Relaxed surfaces of NiSe (P4/nmm)

Miller indices refer to the conventional cell with roughly a = 3.7 Å, c = 5.3 Å. A slab's termination, or an adsorbate's site, needn't be the most stable one. Unless it was free, the lattice is the bulk crystal's, which may come from another functional.

A (001) slab (4 Ni and 4 Se atoms), relaxed in r2SCAN+rVV10:
8
Lattice="3.6171 0 0 0 3.6171 0 0 0 22.3978" pbc="T T F"
Se 2.713 2.713 7.003
Ni 2.713 0.904 8.486
Ni 0.904 2.713 8.486
Se 0.904 0.904 9.991
Se 2.713 2.713 12.407
Ni 2.713 0.904 13.912
Ni 0.904 2.713 13.912
Se 0.904 0.904 15.395
